Relaxed structures from a DFT study of the reaction CH3OH* → CH2OH* + H* on Mo(110) precovered with 7.1 F per nm²

They can include metastable forms and reference structures, such as a clean host or a free molecule. Learned potentials proposed many of the starting structures, and made any amorphous part.

A slab (F8Mo64), relaxed in rev-vdW-DF2 with the first 32 atoms held:
72
Lattice="10.9074 0 0 -3.6358 10.2836 0 0 0 25" pbc="T T F"
Mo 0 0 6
Mo 2.727 0 6
Mo 5.454 0 6
Mo 8.181 0 6
Mo -0.909 2.571 6
Mo 1.818 2.571 6
Mo 4.545 2.571 6
Mo 7.272 2.571 6
Mo -1.818 5.142 6
Mo 0.909 5.142 6
Mo 3.636 5.142 6
Mo 6.363 5.142 6
Mo -2.727 7.713 6
Mo 0 7.713 6
Mo 2.727 7.713 6
Mo 5.454 7.713 6
Mo 0.909 1.285 8.226
Mo 3.636 1.285 8.226
Mo 6.363 1.285 8.226
Mo 9.089 1.285 8.226
Mo 0 3.856 8.226
Mo 2.727 3.856 8.226
Mo 5.454 3.856 8.226
Mo 8.181 3.856 8.226
Mo -0.909 6.427 8.226
Mo 1.818 6.427 8.226
Mo 4.545 6.427 8.226
Mo 7.272 6.427 8.226
Mo -1.818 8.998 8.226
Mo 0.909 8.998 8.226
Mo 3.636 8.998 8.226
Mo 6.363 8.998 8.226
Mo 2.721 0.003 10.445
Mo 8.182 0.007 10.45
Mo 0.003 7.707 10.447
Mo 5.454 7.735 10.431
Mo 1.819 10.281 10.45
Mo 0 0.021 10.474
Mo -0.902 2.567 10.471
Mo 1.823 2.571 10.485
Mo 4.557 2.56 10.462
Mo 7.247 2.587 10.471
Mo 0.9 5.144 10.484
Mo 3.647 5.147 10.499
Mo 6.343 5.148 10.508
Mo -1.821 5.15 10.462
Mo -2.728 7.713 10.453
Mo 2.754 7.692 10.494
Mo 0.89 8.923 12.545
Mo 6.394 1.129 12.626
Mo 8.916 1.271 12.643
Mo 8.235 3.71 12.632
Mo 2.826 3.813 12.584
Mo 7.231 6.636 12.628
Mo 3.528 8.972 12.626
Mo 6.448 9.031 12.601
Mo -1.8 9.085 12.561
Mo 1.092 1.28 12.677
Mo 3.594 1.384 12.672
Mo -0.185 3.844 12.672
Mo 5.434 3.967 12.722
Mo -0.872 6.319 12.677
Mo 1.63 6.408 12.656
Mo 4.713 6.495 12.763
F 9.642 0.074 14.21
F 5.039 1.381 14.232
F 0.406 2.537 14.225
F 6.949 3.935 14.233
F 2.098 5.018 14.167
F -2.28 6.512 14.229
F 4.7 5.134 14.336
F 4.052 7.81 14.286
